Relaxed structures: Cmcm Ta3N5(110) on Cmc21 Bi2GeO5(100)

1 cell of Ta3N5(110) on 2 of Bi2GeO5(100), with [1-10] along [010]; the film is strained by +4.3% and +0.2% in the plane and −1.6% along its normal. The learned potential PET-MAD placed the film on the substrate, for up to three pairs of terminations. DFT then relaxed up to 6 Å on each side of the interface, with the rest of the substrate held and the rest of the film rigid, and the same atoms of each slab alone.

The strained slab of Cmcm Ta3N5(110) alone (70 N and 42 Ta atoms), relaxed in r2SCAN+rVV10:
112
Lattice="0 5.4836 0 -10.712 0 0 0 0 38.4" pbc="T T F"
N -7.088 1.752 7.437
N -0.101 1.752 7.435
N -3.595 1.094 7.782
Ta -8.95 0.939 7.972
Ta -5.613 0.442 8.122
Ta -1.576 0.442 8.121
N -10.323 4.878 8.328
N -7.578 4.878 8.331
N -5.038 3.97 8.588
N -2.152 3.97 8.586
Ta -6.881 3.221 8.888
Ta -0.309 3.221 8.885
Ta -3.594 2.652 9.133
N -8.951 2.12 9.431
N -5.493 1.457 9.666
N -1.695 1.457 9.665
N -7.083 3.315 10.961
N -0.108 3.317 10.957
N -3.592 2.659 11.202
Ta -8.953 2.259 11.43
Ta -5.674 1.673 11.648
Ta -1.52 1.674 11.648
N -10.375 0.854 11.964
N -7.531 0.853 11.964
N -5.029 5.417 12.265
N -2.167 5.421 12.263
Ta -6.904 4.593 12.543
Ta -0.291 4.59 12.537
Ta -3.595 3.998 12.762
N -8.954 3.626 12.902
N -5.457 2.946 13.157
N -1.726 2.956 13.156
N -7.091 4.692 14.547
N -0.106 4.689 14.543
N -3.595 4.014 14.8
Ta -8.96 3.644 14.941
Ta -5.651 3.046 15.159
Ta -1.547 3.053 15.162
N -10.371 2.218 15.461
N -7.521 2.212 15.452
N -5.024 1.314 15.812
N -2.171 1.315 15.805
Ta -6.904 0.483 16.107
Ta -0.291 0.479 16.101
Ta -3.595 5.371 16.326
N -8.954 4.999 16.466
N -5.457 4.319 16.721
N -1.726 4.329 16.72
N -7.091 0.581 18.111
N -0.106 0.579 18.107
N -3.595 5.387 18.363
Ta -8.96 5.017 18.505
Ta -5.651 4.419 18.723
Ta -1.547 4.426 18.726
N -10.371 3.591 19.025
N -7.521 3.586 19.016
N -5.024 2.687 19.376
N -2.171 2.688 19.369
Ta -6.904 1.856 19.671
Ta -0.291 1.853 19.665
Ta -3.595 1.261 19.89
N -8.954 0.889 20.03
N -5.457 0.208 20.285
N -1.726 0.219 20.284
N -7.091 1.954 21.675
N -0.106 1.952 21.671
N -3.595 1.277 21.927
Ta -8.96 0.906 22.069
Ta -5.651 0.308 22.287
Ta -1.547 0.315 22.29
N -10.371 4.964 22.589
N -7.521 4.959 22.58
N -5.024 4.06 22.94
N -2.171 4.061 22.933
Ta -6.904 3.229 23.235
Ta -0.291 3.226 23.229
Ta -3.595 2.634 23.453
N -8.954 2.262 23.594
N -5.457 1.581 23.849
N -1.726 1.592 23.848
N -7.091 3.327 25.239
N -0.106 3.325 25.235
N -3.595 2.65 25.491
Ta -8.96 2.279 25.632
Ta -5.651 1.681 25.851
Ta -1.547 1.688 25.854
N -7.521 0.848 26.144
N -10.371 0.854 26.153
N -5.017 5.418 26.416
N -2.169 5.422 26.415
Ta -6.882 4.59 26.757
Ta -0.302 4.593 26.757
Ta -3.595 4.003 26.968
N -8.959 3.605 27.195
N -5.462 2.966 27.431
N -1.727 2.969 27.433
N -7.062 4.836 28.734
N -0.135 4.843 28.735
N -3.598 4.165 28.978
Ta -8.953 3.633 29.282
Ta -5.648 3.084 29.526
Ta -1.544 3.088 29.529
N -10.389 2.329 29.821
N -7.513 2.322 29.814
N -4.957 1.429 30.106
N -2.23 1.431 30.107
Ta -6.947 0.36 30.28
Ta -0.255 0.364 30.282
Ta -3.6 5.376 30.421
N -8.953 5.22 30.646
N -5.465 4.544 30.96
N -1.73 4.549 30.961
